Relaxed structures: Hf3Sc on amorphous HfSiO4

The learned potential PET-MAD made the oxide and the electrode by melting and quenching. DFT then relaxed the atoms toward forces of 0.1 eV/Å.

A periodic stack of oxide and electrode (Hf59O76Sc13Si19), relaxed in r2SCAN:
167
Lattice="10.5 0 0 0 10.5 0 0 0 26.2426" pbc="T T T"
O 7.172 7.579 0.194
O 6.72 2.525 0.347
Si 9.879 2.076 0.657
O 5.474 9.579 0.719
O 0.856 1.381 0.791
O 1.702 9.308 0.928
O 5.825 5.174 0.982
Hf 5.433 1.188 1.231
Si 6.796 8.729 1.244
O 0.194 6.761 1.281
O 3.88 6.996 1.319
Hf 10.166 8.642 1.303
O 8.241 9.522 1.464
O 8.534 5.193 1.702
O 3.259 4.408 1.789
Si 4.416 5.542 1.759
O 3.521 1.204 1.928
Hf 7.137 3.82 1.937
O 8.976 2.138 2.018
Si 9.739 6.009 2.345
O 5.364 2.867 2.493
Hf 1.869 0.14 2.612
O 6.653 0.669 2.67
O 6.503 8.042 2.7
O 10.392 10.125 2.758
O 9.089 7.447 2.982
Hf 8.519 0.439 3.224
Hf 3.531 2.977 3.18
O 4.919 5.571 3.326
O 0.059 5.211 3.45
Si 7.69 7.858 3.788
O 2.453 9.287 3.929
O 2.096 1.634 4.025
O 7.28 4.083 3.964
O 7.945 9.274 4.521
O 2.862 4.786 4.69
Si 4.195 5.738 4.757
O 7.385 6.653 4.79
O 1.223 7.237 5.048
O 3.865 7.285 4.998
O 8.964 1.053 5.107
O 4.206 2.521 5.111
Si 7.016 5.12 5.13
Si 2.498 8.201 5.143
Hf 0.911 5.306 5.195
Si 3.043 1.332 5.603
O 10.153 3.676 5.603
O 5.433 5.176 5.722
Hf 10.233 1.832 6.537
O 1.791 2.045 6.541
Hf 7.723 10.431 6.462
O 7.745 4.773 6.553
O 2.655 8.712 6.705
O 10.183 5.753 6.817
Hf 5.379 2.271 6.955
Si 9.338 4.304 7.017
Hf 4.32 10.089 7.184
Sc 5.869 5.296 8.018
Hf 2.642 1.872 8.463
Hf 8.024 2.587 8.609
Hf 3.881 7.509 8.579
Hf 1.577 9.305 8.578
O 9.125 4.578 8.758
Sc 10.474 6.363 8.782
Hf 7.163 8.023 8.975
Hf 6.434 0.328 9.066
Hf 9.335 10.44 9.083
Hf 2.821 4.897 9.53
Hf 5.261 3.046 9.932
Hf 0.198 3.281 9.891
Hf 3.941 9.946 10.193
Hf 8.132 5.191 10.621
Hf 5.286 6.369 10.899
Hf 9.47 8.02 11.069
Sc 1.228 0.34 11.187
Sc 2.198 7.745 11.367
Sc 8.369 2.01 11.548
Hf 2.821 3.043 11.69
Sc 6.881 9.439 11.794
Hf 0.454 5.14 12.084
Hf 4.707 0.918 12.699
Sc 5.91 3.86 12.866
Hf 9.646 10.256 13.277
Hf 7.28 6.665 13.388
Sc 3.408 5.651 13.537
Hf 0.579 2.304 13.603
Hf 4.641 8.418 13.593
Hf 10.441 7.547 13.871
Hf 8.801 4.242 14.092
Hf 2.132 10.226 14.285
Hf 7.463 1.475 14.427
Hf 3.446 2.685 14.787
Hf 7.45 9.122 14.874
Hf 0.997 4.706 15.282
Hf 4.987 0.175 15.637
Sc 6.447 3.78 15.919
Hf 2.31 7.465 15.864
Hf 10.332 9.545 16.119
Hf 8.86 6.419 16.287
Hf 5.561 7.516 16.328
Hf 3.821 4.996 16.537
Hf 1.236 1.859 16.576
Hf 9.231 3.374 17.036
Hf 7.438 0.405 17.361
Sc 2.767 9.925 17.592
O 7.293 6.961 17.782
Sc 4.894 2.5 18.267
Sc 1.393 4.74 18.257
Sc 7.211 4.983 18.679
O 6.97 9.415 18.979
Si 6.955 7.809 19.158
O 5.628 7.054 19.68
Hf 4.292 5.566 19.9
O 5.639 3.904 20.003
O 2.255 5.793 19.961
Hf 9.508 3.123 20.249
O 8.13 7.423 20.193
O 4.774 1.147 20.34
Hf 6.614 0.394 20.395
O 0.064 6.942 20.474
O 9.945 9.485 20.527
O 7.993 4.462 20.699
Si 9.447 7.998 20.88
O 2.401 0.061 20.997
O 7.58 2.059 20.966
Si 1.13 5.933 21.109
Si 6.751 3.498 21.178
O 0.485 4.431 21.235
Si 3.519 1.172 21.405
O 0.147 1.836 21.366
O 2.858 2.612 21.605
O 7.126 9.469 21.794
Hf 0.587 10.45 21.806
O 4.159 5.804 21.877
O 1.544 6.561 22.543
O 6.09 3.492 22.605
O 9.261 8.057 22.552
Hf 1.264 3.154 22.805
O 4.187 0.697 22.856
Si 7.706 8.628 23.042
O 1.225 9.32 23.427
O 7.033 7.264 23.518
O 10.016 0.553 23.585
O 9.951 3.503 23.648
Hf 3.515 5.892 23.709
O 2.325 4.365 23.867
O 7.521 1.718 24.009
O 2 1.544 24.082
Hf 0.483 7.456 24.112
Si 3.558 0.975 24.318
O 7.919 9.649 24.292
Si 8.593 0.629 24.372
Hf 6.184 3.09 24.574
O 5.054 4.849 24.61
O 9.926 5.906 24.759
Si 9.387 4.385 24.861
O 7.72 4.552 24.92
O 4.71 7.377 24.871
O 2.216 7.206 25.043
Hf 6.455 6.305 25.143
Hf 0.942 0.011 25.191
O 4.626 1.8 25.213
O 3.112 10.174 25.206
O 10.281 8.827 25.53
O 9.296 0.901 25.855
O 9.828 3.53 26.204
Hf 3.515 8.299 26.159

A periodic stack of oxide and electrode (Hf59O76Sc13Si19), relaxed in r2SCAN:
167
Lattice="10.5 0 0 0 10.5 0 0 0 26.2145" pbc="T T T"
Hf 9.825 4.158 0.047
O 8.772 0.41 0.156
O 3.739 4.872 0.305
O 1.69 7.159 0.291
O 5.121 0.403 0.391
O 1.273 3.912 0.491
O 2.45 10.125 0.458
O 3.323 2.234 0.896
Si 2.772 3.809 1.017
O 7.23 8.157 0.974
Hf 5.479 8.924 0.989
Hf 1.067 9.002 1.158
O 9.517 2.488 1.502
Si 9.217 0.92 1.626
Hf 8.416 6.678 1.591
O 9.462 4.877 1.927
O 5.796 3.265 1.992
O 0.044 0.1 2.193
Hf 4.822 1.638 2.191
O 4.267 7.878 2.19
O 6.886 5.675 2.339
O 8.024 0.471 2.607
O 2.961 4.075 2.62
O 5.638 10.256 2.725
O 1.729 8.373 2.943
O 9.505 7.666 2.982
Si 6.486 4.297 3.056
Si 3.237 8.082 3.384
Hf 9.63 3.494 3.507
Si 6.998 10.213 3.582
O 7.701 3.454 3.664
O 1.36 2.404 3.834
O 7.342 8.669 3.944
Si 2.102 3.855 3.957
O 0.855 4.876 4.098
Hf 0.394 0.667 4.234
O 4.623 1.818 4.155
O 5.536 4.679 4.347
Si 8.894 8.335 4.323
O 3.651 9.415 4.277
O 3.261 6.84 4.44
O 9.531 9.739 4.829
O 6.903 0.486 4.998
O 3.091 4.01 5.232
O 9.422 4.037 5.505
Si 4.608 4.435 5.605
O 9.011 7.32 5.611
Si 3.119 9.738 5.746
Hf 10.316 5.752 5.765
O 1.668 10.442 5.773
Hf 5.381 1.414 5.962
Si 3.117 6.761 6.043
O 4.421 5.843 6.502
O 1.694 6.183 6.476
Hf 8.368 0.407 6.647
O 3.191 8.306 6.594
O 4.09 0.109 6.685
O 5.088 3.334 6.727
Hf 9.715 2.964 7.205
Sc 0.97 0.585 7.695
Hf 8.753 7.912 7.766
Sc 6.854 2.676 8.413
Sc 5.766 6.744 8.458
Hf 0.942 6.031 8.573
Sc 3.695 3.806 8.722
Sc 3.386 9.018 8.68
Hf 6.649 9.88 8.955
Sc 8.708 5.028 9.351
Hf 9.168 0.933 9.516
Hf 0.731 3.248 9.948
Sc 0.223 8.766 9.945
Hf 3.227 6.525 10.436
Hf 2.155 0.547 10.582
Hf 4.996 1.609 10.827
Hf 7.81 7.574 10.766
Hf 5.67 4.882 10.854
Hf 4.965 8.815 11.278
Hf 7.831 2.85 11.427
Sc 0.294 5.907 11.657
Hf 2.932 3.899 11.912
Hf 7.424 10.352 11.897
Hf 10.289 0.125 12.33
Hf 2.128 8.648 12.451
Hf 0.039 3.114 12.898
Hf 7.762 5.3 13.031
Hf 4.231 6.257 13.436
Hf 2.419 1.217 13.522
Hf 5.422 3.283 13.47
Hf 9.454 7.868 13.484
Sc 5.202 0.216 13.798
Hf 6.547 7.878 14.183
Hf 8.032 2.648 14.645
Hf 1.492 6.483 14.709
Hf 8.029 10.174 15.003
Hf 2.876 3.817 15.081
Hf 3.379 8.741 15.18
Hf 0.557 9.848 15.201
Hf 9.569 4.942 15.35
Hf 0.439 2.271 15.7
Hf 6.37 5.051 15.859
Hf 5.906 1.831 16.295
Hf 2.976 0.852 16.495
Sc 8.728 7.601 16.498
Hf 3.664 6.243 16.882
Sc 5.807 9.13 16.899
Hf 1.228 4.859 17.441
Hf 1.421 8.078 17.413
Sc 9.33 0.472 17.496
Sc 8.255 3.718 17.733
Hf 4.146 3.431 17.765
O 0.098 0.913 19.322
O 1.056 8.861 19.406
O 10.323 3.663 19.654
O 7.895 4.532 19.804
O 4.609 2.908 19.87
O 9.929 6.273 19.96
Si 0.415 10.094 20.247
Si 0.422 2.273 20.282
O 2.046 2.377 20.278
Si 9.368 4.83 20.399
Hf 5.964 4.318 20.546
O 9.569 9.271 20.74
Si 3.556 2.132 20.861
Hf 0.578 7.484 21.041
O 3.836 0.563 21.094
O 4.774 5.707 21.123
O 2.531 8.034 21.423
O 10.139 1.791 21.595
O 1.29 10.363 21.594
O 1.388 5.735 21.894
O 9.524 4.677 22.002
O 3.8 2.921 22.249
O 6.989 10.399 22.205
O 6.672 3.87 22.296
Hf 3.366 6.419 22.294
O 7.333 7.534 22.409
Hf 8.537 9.118 22.44
Hf 3.254 9.712 22.409
O 1.209 3.294 22.732
Si 0.457 4.685 22.801
O 4.677 8.04 22.829
O 10.173 7.788 22.874
Hf 0.726 1.413 23.299
Si 6.143 7.662 23.511
Si 6.343 0.059 23.674
O 9.468 10.488 23.716
O 4.731 0.22 23.775
Si 3.576 3.369 23.797
O 3.393 4.993 23.807
O 2.182 10.481 23.905
O 2.261 7.258 24
Hf 6.52 4.262 24.212
O 0.225 5.141 24.323
O 5.986 6.23 24.271
O 6.705 9.037 24.314
O 7.238 1.187 24.457
O 2.523 2.364 24.529
O 4.972 3.077 24.594
O 9.96 2.147 24.769
Si 8.81 0.972 24.875
Hf 0.301 7.229 24.855
O 8.009 3.923 25.352
Hf 3.476 0.787 25.481
Hf 3.339 6.575 25.581
O 4.526 8.093 25.693
O 10.305 8.81 25.873
O 9.396 6.261 26.067

A periodic stack of oxide and electrode (Hf59O76Sc13Si19), relaxed in r2SCAN:
167
Lattice="10.5 0 0 0 10.5 0 0 0 25.8621" pbc="T T T"
O 5.292 9.227 0.058
O 3.405 5.376 0.357
O 9.643 1.698 0.526
Hf 1.033 2.195 0.526
Hf 10.16 5.711 0.714
O 7.818 8.958 0.659
Si 1.919 8.471 0.898
O 1.06 7.115 1.014
O 5.534 6.87 1.43
Si 4.961 8.403 1.431
O 1.107 9.745 1.552
O 8.708 6.509 1.696
O 3.365 8.31 1.689
O 7.376 2.345 2.029
Hf 4.334 5.441 2.001
O 2.038 2.098 2.229
O 0.081 4.303 2.156
O 4.571 3.223 2.332
Hf 7.953 8.107 2.531
O 5.858 8.997 2.638
Si 6.162 3.046 2.828
O 4.29 0.78 2.97
Si 3.421 2.108 2.96
Si 0.36 9.815 3.019
O 6.352 4.669 3.057
O 9.711 8.705 3.099
O 10.154 0.746 3.348
O 3.145 5.895 3.488
Si 10.354 4.527 3.716
Hf 8.425 1.387 3.998
O 7.508 10.223 3.989
O 8.756 4.413 4.076
O 7.42 6.862 4.139
O 1.55 9.55 4.078
O 6.29 2.23 4.224
O 0.56 5.899 4.224
Hf 5.449 10.31 4.224
Si 7.37 5.288 4.27
O 3.188 2.638 4.485
O 0.563 3.333 4.588
Si 2.101 6.085 4.722
O 4.096 8.991 4.706
Si 2.571 9.005 5.186
Si 1.989 3.292 5.361
O 2.185 7.455 5.552
O 6.742 4.76 5.688
O 2.422 4.832 5.759
O 8.247 1.681 5.952
O 5.245 0.578 6.168
Hf 6.363 2.705 6.389
O 2.393 9.909 6.524
O 1.864 2.46 6.721
Hf 3.429 1.108 7.295
O 4.583 2.953 7.274
Sc 6.914 6.087 7.391
Sc 6.051 9.959 7.915
Hf 8.502 1.276 8.065
Sc 0.575 3.216 8.212
Sc 3.865 4.787 8.162
Sc 1.787 8.883 8.3
Hf 10.167 6.169 9.086
Hf 5.706 2.231 9.276
Hf 8.185 3.953 9.3
Hf 4.611 7.706 9.456
Hf 9.234 9.022 9.648
Hf 0.409 0.854 9.947
Hf 3.75 0.008 10.104
Hf 7.504 6.742 10.257
Hf 2.725 2.776 10.507
Hf 2.284 6.036 10.769
Sc 5.089 5.044 11.033
Hf 6.49 9.666 10.976
Hf 8.096 1.637 11.119
Hf 0.032 3.794 11.162
Hf 1.332 8.978 11.444
Hf 10.002 6.645 12.075
Hf 5.112 2.059 12.184
Sc 7.707 4.407 12.422
Sc 4.145 8.183 12.478
Hf 9.2 9.6 12.658
Hf 1.177 1.318 12.769
Hf 7.054 7.415 13.067
Sc 2.683 3.888 13.212
Hf 8.881 1.752 13.962
Hf 6.532 10.292 14.115
Hf 4.919 5.678 14.152
Hf 3.656 0.488 14.269
Hf 10.199 4.363 14.32
Sc 1.932 6.58 14.313
Hf 1.074 9.527 14.674
Hf 6.041 2.853 14.813
Hf 9.442 7.384 14.923
Hf 7.391 5.253 15.443
Hf 0.617 1.813 15.839
Hf 3.79 8.532 15.841
Hf 8.905 10.025 15.948
Hf 3.361 2.953 16.077
Sc 6.503 7.92 16.361
Hf 8.587 2.925 16.636
Hf 5.46 0.724 16.73
Hf 3.574 5.84 16.883
Hf 0.762 4.672 17.142
Hf 1.039 7.707 17.117
Hf 2.668 0.22 17.199
Hf 8.729 6.446 17.731
Sc 6.027 3.854 17.995
O 7.287 7.885 18.334
Sc 2.916 3.369 19.041
O 0.196 8 19.185
Si 0.489 6.177 19.328
O 0.696 4.313 19.429
O 5.878 9.8 19.541
Hf 8.839 3.895 19.607
Si 7.22 8.822 19.649
O 9.279 5.904 19.714
O 8.651 9.606 19.72
O 3.247 10.489 19.924
O 6.871 4.009 20.029
O 3.956 7.973 20.332
Si 10.073 9.056 20.292
Si 4.488 9.48 20.352
O 0.636 10.284 20.369
O 1.865 2.158 20.501
Si 1.966 0.584 20.765
O 1.253 6.295 20.845
O 3.134 4.476 20.95
O 7.021 7.99 21.005
O 9.609 2.737 21.172
Hf 5.216 3.844 21.167
Hf 1.173 4.035 21.451
Hf 3.306 6.582 21.617
O 5.186 5.827 21.684
O 9.886 8.288 21.704
O 4.827 9.806 21.946
O 7.933 0.707 21.988
O 5.644 2.116 21.971
O 10.093 5.084 22.319
O 2.249 0.411 22.42
Si 9.036 1.786 22.364
O 2.049 8.207 22.525
Hf 6.253 7.296 22.648
Hf 0.41 6.985 22.767
Hf 6.192 0.524 22.884
O 10.281 0.933 22.933
O 2.075 5.621 23.12
O 1.522 2.91 23.157
O 4.328 7.578 23.301
Si 1.25 1.333 23.413
O 7.269 5.867 23.444
O 8.479 2.759 23.609
Hf 3.315 9.286 23.638
O 4.233 3.596 23.675
Hf 8.798 4.834 23.843
O 6.758 8.898 23.856
O 4.491 0.829 24.166
O 9.996 6.398 24.536
Hf 2.645 4.423 24.655
Si 4.504 2.375 24.772
O 7.182 0.549 24.918
O 1.459 0.886 24.912
O 2.342 8.794 25.235
Si 6.859 9.502 25.378
O 5.879 2.728 25.543
O 0.862 4.036 25.561
O 3.162 2.643 25.678
Hf 7.908 2.378 25.787
O 8.592 4.311 25.761

A periodic stack of oxide and electrode (Hf59O76Sc13Si19), relaxed in r2SCAN:
167
Lattice="10.5 0 0 0 10.5 0 0 0 25.6855" pbc="T T T"
O 3.543 3.796 0.057
O 8.966 2.654 0.185
O 10.194 0.366 0.33
O 3.159 0.427 0.533
O 9.485 7.25 0.591
Hf 4.716 2.174 0.763
O 1.036 2.53 0.765
O 6.383 3.182 0.822
O 1.558 5.416 1.075
Si 7.924 3.335 1.2
O 8.322 4.871 1.321
O 6.58 7.953 1.283
Hf 0.756 7.166 1.406
O 1.263 9.378 1.731
O 3.982 6.099 1.765
Hf 2.116 3.663 1.935
O 9.063 9.37 1.896
Si 2.814 10.087 1.905
Si 10.342 10.308 1.887
O 3.952 8.985 2.041
O 5.823 0.834 2.095
Hf 8.181 6.607 2.202
O 3.676 2.61 2.362
O 8.073 2.414 2.639
O 10.476 0.885 3.015
O 10.043 6.745 3.065
Si 6.726 1.573 3.216
Hf 5.55 8.917 3.202
O 2.627 0.36 3.332
Si 3.575 6.38 3.298
O 2.12 7.236 3.293
O 0.892 3.593 3.511
O 7.515 5.36 3.749
O 7.42 7.989 3.707
O 3.128 4.96 3.941
O 4.743 7.27 3.967
O 7.298 0.254 4.051
Hf 9.994 2.417 4.211
O 6.078 2.546 4.301
O 4.724 10.045 4.623
Si 3.359 0.382 4.795
Hf 0.746 7.079 4.767
O 9.733 8.509 4.996
Si 8.211 7.974 5.095
O 8.992 3.825 5.324
Si 7.825 4.979 5.268
O 3.616 1.874 5.45
Hf 2.253 3.812 5.474
Si 7.747 0.214 5.626
O 9.293 0.727 5.618
O 0.84 2.314 5.68
O 0.944 5.423 5.755
O 8.161 6.553 5.9
O 2.392 10.302 5.996
O 7.5 9.116 6.058
Hf 5.429 2.774 6.181
Hf 0.457 9.785 6.297
O 6.734 4.419 6.367
O 3.978 4.122 6.526
O 6.802 1.112 6.57
Sc 10.113 2.606 7.343
Sc 2.854 0.854 7.877
Hf 0.793 5.527 7.872
Sc 7.408 7.85 8.012
Hf 3.539 4.55 8.505
Hf 6.917 4.336 8.632
Hf 7.176 1.114 8.675
Hf 3.097 7.609 8.651
Hf 0.117 8.121 8.968
Hf 10.345 0.443 9.166
Hf 4.799 2.287 10.107
Hf 5.251 9.566 10.062
Hf 1.651 2.723 10.175
Sc 9.131 2.998 10.176
Hf 8.841 6.077 10.227
Hf 5.64 6.534 10.235
Hf 8.232 9.206 10.453
Hf 2.183 9.996 10.513
Hf 1.466 5.875 10.629
Hf 6.923 4.168 11.816
Hf 7.139 0.951 11.942
Hf 3.741 4.641 11.933
Hf 3.508 7.83 12.1
Sc 0.082 8.211 12.056
Hf 10.389 0.895 12.243
Hf 4.098 0.348 12.5
Hf 10.489 4.044 12.635
Hf 6.548 8.237 12.685
Hf 2.236 2.369 13.37
Sc 8.78 6.264 13.526
Hf 5.285 2.755 13.822
Hf 1.693 6.34 14.028
Hf 5.36 5.723 14.117
Hf 8.347 2.416 14.16
Hf 1.608 9.491 14.219
Hf 8.888 9.764 14.359
Hf 6.032 0.047 14.821
Hf 0.391 1.252 15.439
Hf 3.988 8.139 15.357
Hf 3.068 4.093 15.552
Hf 6.951 7.647 15.635
Hf 10.489 4.467 15.722
Hf 7.631 4.735 15.926
Hf 3.396 0.975 16.043
Hf 9.988 7.465 16.304
Sc 5.668 2.705 16.837
Hf 1.954 6.263 17.053
Sc 8.588 1.773 17.172
Sc 5.076 5.922 17.28
Sc 1.796 9.627 17.634
Sc 5.168 9.389 17.739
Sc 1.368 2.868 17.787
O 9.674 7.421 18.487
Sc 9.272 5.241 18.769
O 5.454 2.852 18.938
Hf 3.865 1.469 19.06
O 7.637 1.537 19.376
O 0.599 9.534 19.417
O 8.456 9.624 19.425
Si 9.739 8.67 19.497
O 2.409 2.667 19.569
Si 6.769 2.881 19.889
O 3.224 10.342 20.024
O 5.958 9.957 20.053
Si 7.514 0.129 20.248
O 7.704 4.202 20.177
Hf 1.769 4.267 20.528
O 0.184 5.594 20.57
O 3.299 5.473 20.835
O 1.764 7.792 20.907
O 9.697 7.977 21.059
Hf 1.823 9.822 21.223
Si 0.495 6.957 21.349
O 4.467 7.867 21.325
O 6.211 2.601 21.395
Si 5.577 9.055 21.462
O 0.454 0.716 21.595
O 6.954 8.293 21.735
O 7.78 0.394 21.786
Si 4.159 6.343 21.881
O 1.297 3.239 22.103
Hf 7.113 4.439 22.248
O 5.493 5.556 22.277
O 8.475 5.796 22.648
O 5.139 10.157 22.575
Si 1.092 1.744 22.678
Hf 8.425 7.71 22.867
O 2.516 0.985 22.984
O 0.636 6.826 22.977
O 2.335 8.997 23.206
Hf 6.714 1.292 23.308
O 3.239 6.471 23.297
O 7.337 3.118 23.642
Si 1.971 7.493 23.668
O 9.623 8.881 23.942
O 0.148 1.902 23.982
Hf 3.771 10.355 24.2
O 4.982 1.414 24.496
O 7.258 7.959 24.541
O 7.555 0.269 24.752
O 4.784 8.824 25.032
O 5.362 6.259 25.195
O 1.984 7.369 25.278
Si 10.36 1.952 25.546
Si 5.903 7.743 25.453
Hf 8.59 9.296 25.515
Hf 3.51 5.727 25.599

A periodic stack of oxide and electrode (Hf59O76Sc13Si19), relaxed in r2SCAN:
167
Lattice="10.5 0 0 0 10.5 0 0 0 27.1602" pbc="T T T"
O 3.75 0.424 0.035
O 4.843 2.943 -0.001
Hf 3.238 6.379 0.112
O 1.417 9.405 0.149
O 1.247 5.84 0.202
O 9.687 7.615 0.172
Hf 7.874 6.272 0.426
O 4.095 8.182 0.594
O 9.443 2.674 0.883
O 6.585 4.801 1.131
Si 5.326 3.764 1.3
O 8.881 10.262 1.299
Si 1.499 9.919 1.695
O 0.93 0.904 1.814
O 4.039 4.772 1.801
Hf 0.422 6.81 1.92
O 5.659 9.864 1.998
O 7.42 7.439 2.073
Si 4.331 8.961 2.059
O 9.291 5.647 2.196
O 2.537 6.709 2.157
O 5.527 2.642 2.435
O 2.956 9.747 2.398
Hf 9.734 1.624 2.548
O 0.527 8.794 2.469
Hf 7.516 9.496 2.515
Si 2.986 5.363 2.946
O 7.673 1.203 3.24
O 1.629 4.565 3.18
O 4.632 7.887 3.237
Hf 7.703 5.716 3.53
Si 6.587 2.392 3.66
O 7.354 3.825 3.727
O 10.283 2.885 4.008
O 0.433 6.816 4.013
O 8.43 8.862 4.145
O 0.069 0.262 4.213
O 3.658 5.641 4.434
Hf 10.332 8.781 4.604
Hf 0.194 4.745 4.666
O 6.555 6.635 4.933
O 5.733 2.162 5.007
O 8.918 5.632 5.105
Hf 4.804 7.513 5.135
Hf 0.875 1.307 5.729
O 4.382 9.375 5.657
Si 3.149 5.289 6.035
O 1.575 4.969 6.122
O 9.641 8.211 6.439
O 4.11 4.133 6.523
Sc 8.006 7.063 6.475
O 2.759 1.446 6.599
O 3.494 6.762 6.644
Hf 4.664 2.22 6.689
O 0.055 2.983 6.66
O 6.093 8.165 7.045
O 5.926 0.472 7.086
Si 5.183 9.555 7.054
Si 9.721 1.738 7.707
Hf 10.132 9.579 7.897
Sc 0.484 4.146 8.363
Sc 2.708 7.932 8.395
O 4.201 9.442 8.373
Sc 7.229 1.101 8.546
Sc 2.261 0.727 8.633
Sc 7.062 4.436 8.553
Sc 6.227 7.678 9.216
Hf 8.998 6.583 9.61
Hf 3.579 5.295 9.962
Hf 10.119 1.296 10.25
Hf 5.046 2.818 10.196
Sc 4.773 10.368 10.408
Hf 0.885 8.938 10.492
Hf 8.448 9.294 10.724
Hf 2.086 2.842 11.012
Hf 8.81 4.081 10.983
Sc 0.89 5.708 11.373
Hf 6.145 5.43 11.519
Hf 7.316 1.514 11.632
Sc 3.682 7.708 11.902
Hf 2.212 0.187 12.316
Hf 8.556 6.718 12.733
Hf 3.434 4.631 12.817
Hf 9.627 0.297 13.064
Hf 6.487 9.35 13.224
Hf 4.825 1.674 13.256
Hf 10.387 3.203 13.263
Sc 0.766 8.101 13.5
Hf 7.448 3.877 13.859
Hf 2.341 2.35 14.525
Hf 3.709 9.586 14.63
Hf 6.062 6.624 14.654
Hf 7.309 1.106 15.085
Sc 2.931 6.67 15.093
Hf 9.851 5.44 15.266
Hf 8.801 8.92 15.289
Hf 4.63 4.136 15.54
Hf 0.932 10.457 15.49
Hf 9.798 2.432 16.3
Hf 5.971 9.175 16.414
Hf 4.464 1.312 16.492
Hf 1.761 4.323 16.709
Hf 0.579 7.543 16.784
Hf 7.06 4.042 16.938
Hf 7.922 6.948 17.327
Hf 4.759 6.45 17.498
Hf 2.888 9.426 17.554
Hf 10.15 9.972 18.029
Sc 7.281 1.404 18.159
Hf 1.621 1.712 18.251
Hf 9.644 4.62 18.314
Hf 4.407 3.591 18.587
O 8.374 7.065 19.443
O 4.675 5.442 19.578
Hf 6.816 5.513 19.707
O 9.68 9.422 20.064
O 8.578 4.455 20.24
O 1.753 1.809 20.643
Si 9.065 7.993 20.612
Hf 0.087 0.658 20.974
O 9.413 2.159 21.353
O 3.574 3.671 21.395
O 5.976 6.692 21.378
O 10.191 7.112 21.354
Si 9.129 3.732 21.602
Hf 3.946 5.633 21.558
O 2.101 6.199 21.644
O 7.924 8.427 21.645
Si 2.812 2.278 21.825
O 0.017 4.523 21.913
O 3.92 1.139 22.055
Si 0.577 6.036 22.184
Si 6.519 7.953 22.306
O 5.53 9.216 22.325
O 0.309 10.248 22.733
O 8 3.905 22.762
O 6.67 1.646 23.131
O 1.926 2.348 23.209
Hf 5.175 0.405 23.338
O 4.515 6.058 23.4
Si 7.082 3.051 23.829
O 0.485 6.25 23.778
O 6.921 7.638 23.864
O 5.789 3.954 24.236
Si 0.622 10.07 24.303
O 3.088 4.276 24.355
O 2.228 10.058 24.546
Si 2.013 3.119 24.644
Si 4.553 4.954 24.568
O 4.654 1.368 24.984
O 0.015 8.644 24.982
O 0.557 3.654 25.055
O 5.162 9.165 25.134
O 7.951 2.796 25.173
Si 6.614 8.391 25.272
O 10.318 0.558 25.366
Hf 0.4 6.736 25.654
O 7.793 9.429 25.731
O 2.427 7.406 25.773
O 2.514 2.367 25.991
O 4.536 5.489 26.097
Hf 3.279 9.36 26.057
Hf 9.498 3.34 26.196
O 9.184 5.313 26.284
Si 3.987 1.789 26.383
O 6.694 7.236 26.411
Hf 9.534 9.657 26.616
